Relaxed structures from a DFT study of Mn on Ag's site in Ag (Fm-3m)

They can include metastable forms and reference structures, such as a clean host or a free molecule. Learned potentials proposed many of the starting structures, and made any amorphous part.

A periodic cell (Ag215Mn, net moment 4.7 μB), relaxed in r2SCAN:
216
Lattice="0 12.314 12.314 12.314 0 12.314 12.314 12.314 0" pbc="T T T"
Mn 0 0 0
Ag 2.042 2.042 0
Ag 4.104 4.104 0
Ag 6.157 6.157 0
Ag 8.21 8.21 0
Ag 10.272 10.272 0
Ag 2.042 0 2.042
Ag 0 2.042 2.042
Ag 12.314 10.272 2.042
Ag 10.272 12.314 2.042
Ag 4.104 2.052 2.052
Ag 2.052 4.104 2.052
Ag 6.157 4.105 2.052
Ag 4.105 6.157 2.052
Ag 8.209 6.157 2.052
Ag 6.157 8.209 2.052
Ag 10.262 8.21 2.052
Ag 8.21 10.262 2.052
Ag 4.104 0 4.104
Ag 2.052 2.052 4.104
Ag 6.157 2.052 4.105
Ag 0 4.104 4.104
Ag 4.105 4.105 4.105
Ag 8.209 4.105 4.105
Ag 2.052 6.157 4.105
Ag 6.157 6.157 4.105
Ag 10.262 6.157 4.105
Ag 4.105 8.209 4.105
Ag 8.209 8.209 4.105
Ag 12.314 8.21 4.104
Ag 6.157 10.262 4.105
Ag 10.262 10.262 4.104
Ag 14.366 10.262 4.104
Ag 8.21 12.314 4.104
Ag 12.314 12.314 4.105
Ag 10.262 14.366 4.104
Ag 6.157 0 6.157
Ag 4.105 2.052 6.157
Ag 8.209 2.052 6.157
Ag 2.052 4.105 6.157
Ag 6.157 4.105 6.157
Ag 10.262 4.105 6.157
Ag 0 6.157 6.157
Ag 4.105 6.157 6.157
Ag 8.209 6.157 6.157
Ag 12.314 6.157 6.157
Ag 2.052 8.209 6.157
Ag 6.157 8.209 6.157
Ag 10.262 8.209 6.157
Ag 14.366 8.209 6.157
Ag 4.105 10.262 6.157
Ag 8.209 10.262 6.157
Ag 12.314 10.262 6.157
Ag 16.419 10.262 6.157
Ag 6.157 12.314 6.157
Ag 10.262 12.314 6.157
Ag 14.366 12.314 6.157
Ag 8.209 14.366 6.157
Ag 12.314 14.366 6.157
Ag 10.262 16.419 6.157
Ag 8.21 0 8.21
Ag 6.157 2.052 8.209
Ag 10.262 2.052 8.21
Ag 4.105 4.105 8.209
Ag 8.209 4.105 8.209
Ag 12.314 4.104 8.21
Ag 2.052 6.157 8.209
Ag 6.157 6.157 8.209
Ag 10.262 6.157 8.209
Ag 14.366 6.157 8.209
Ag 0 8.21 8.21
Ag 4.105 8.209 8.209
Ag 8.209 8.209 8.209
Ag 12.314 8.209 8.209
Ag 16.419 8.209 8.209
Ag 2.052 10.262 8.21
Ag 6.157 10.262 8.209
Ag 10.262 10.262 8.209
Ag 14.366 10.262 8.209
Ag 18.471 10.262 8.209
Ag 4.104 12.314 8.21
Ag 8.209 12.314 8.209
Ag 12.314 12.314 8.209
Ag 16.419 12.314 8.209
Ag 6.157 14.366 8.209
Ag 10.262 14.366 8.209
Ag 14.366 14.366 8.209
Ag 8.209 16.419 8.209
Ag 12.314 16.419 8.209
Ag 10.262 18.471 8.209
Ag 10.272 0 10.272
Ag 12.314 2.042 10.272
Ag 8.21 2.052 10.262
Ag 6.157 4.105 10.262
Ag 10.262 4.104 10.262
Ag 14.366 4.104 10.262
Ag 4.105 6.157 10.262
Ag 8.209 6.157 10.262
Ag 12.314 6.157 10.262
Ag 16.419 6.157 10.262
Ag 2.052 8.21 10.262
Ag 6.157 8.209 10.262
Ag 10.262 8.209 10.262
Ag 14.366 8.209 10.262
Ag 18.471 8.209 10.262
Ag 0 10.272 10.272
Ag 4.104 10.262 10.262
Ag 8.209 10.262 10.262
Ag 12.314 10.262 10.262
Ag 16.419 10.262 10.262
Ag 20.524 10.262 10.262
Ag 2.042 12.314 10.272
Ag 6.157 12.314 10.262
Ag 10.262 12.314 10.262
Ag 14.366 12.314 10.262
Ag 18.471 12.314 10.262
Ag 4.104 14.366 10.262
Ag 8.209 14.366 10.262
Ag 12.314 14.366 10.262
Ag 16.419 14.366 10.262
Ag 6.157 16.419 10.262
Ag 10.262 16.419 10.262
Ag 14.366 16.419 10.262
Ag 8.209 18.471 10.262
Ag 12.314 18.471 10.262
Ag 10.262 20.524 10.262
Ag 10.272 2.042 12.314
Ag 8.21 4.104 12.314
Ag 12.314 4.105 12.314
Ag 6.157 6.157 12.314
Ag 10.262 6.157 12.314
Ag 14.366 6.157 12.314
Ag 4.104 8.21 12.314
Ag 8.209 8.209 12.314
Ag 12.314 8.209 12.314
Ag 16.419 8.209 12.314
Ag 2.042 10.272 12.314
Ag 6.157 10.262 12.314
Ag 10.262 10.262 12.314
Ag 14.366 10.262 12.314
Ag 18.471 10.262 12.314
Ag 4.105 12.314 12.314
Ag 8.209 12.314 12.314
Ag 12.314 12.314 12.314
Ag 16.419 12.314 12.314
Ag 20.523 12.314 12.314
Ag 6.157 14.366 12.314
Ag 10.262 14.366 12.314
Ag 14.366 14.366 12.314
Ag 18.471 14.366 12.314
Ag 8.209 16.419 12.314
Ag 12.314 16.419 12.314
Ag 16.419 16.419 12.314
Ag 10.262 18.471 12.314
Ag 14.366 18.471 12.314
Ag 12.314 20.523 12.314
Ag 10.262 4.104 14.366
Ag 8.209 6.157 14.366
Ag 12.314 6.157 14.366
Ag 6.157 8.209 14.366
Ag 10.262 8.209 14.366
Ag 14.366 8.209 14.366
Ag 4.104 10.262 14.366
Ag 8.209 10.262 14.366
Ag 12.314 10.262 14.366
Ag 16.419 10.262 14.366
Ag 6.157 12.314 14.366
Ag 10.262 12.314 14.366
Ag 14.366 12.314 14.366
Ag 18.471 12.314 14.366
Ag 8.209 14.366 14.366
Ag 12.314 14.366 14.366
Ag 16.419 14.366 14.366
Ag 20.524 14.366 14.366
Ag 10.262 16.419 14.366
Ag 14.366 16.419 14.366
Ag 18.471 16.419 14.366
Ag 12.314 18.471 14.366
Ag 16.419 18.471 14.366
Ag 14.366 20.524 14.366
Ag 10.262 6.157 16.419
Ag 8.209 8.209 16.419
Ag 12.314 8.209 16.419
Ag 6.157 10.262 16.419
Ag 10.262 10.262 16.419
Ag 14.366 10.262 16.419
Ag 8.209 12.314 16.419
Ag 12.314 12.314 16.419
Ag 16.419 12.314 16.419
Ag 10.262 14.366 16.419
Ag 14.366 14.366 16.419
Ag 18.471 14.366 16.419
Ag 12.314 16.419 16.419
Ag 16.419 16.419 16.419
Ag 20.523 16.419 16.419
Ag 14.366 18.471 16.419
Ag 18.471 18.471 16.419
Ag 16.419 20.523 16.419
Ag 10.262 8.209 18.471
Ag 8.209 10.262 18.471
Ag 12.314 10.262 18.471
Ag 10.262 12.314 18.471
Ag 14.366 12.314 18.471
Ag 12.314 14.366 18.471
Ag 16.419 14.366 18.471
Ag 14.366 16.419 18.471
Ag 18.471 16.419 18.471
Ag 16.419 18.471 18.471
Ag 20.523 18.471 18.471
Ag 18.471 20.523 18.471
Ag 10.262 10.262 20.524
Ag 12.314 12.314 20.523
Ag 14.366 14.366 20.524
Ag 16.419 16.419 20.523
Ag 18.471 18.471 20.523
Ag 20.523 20.523 20.523
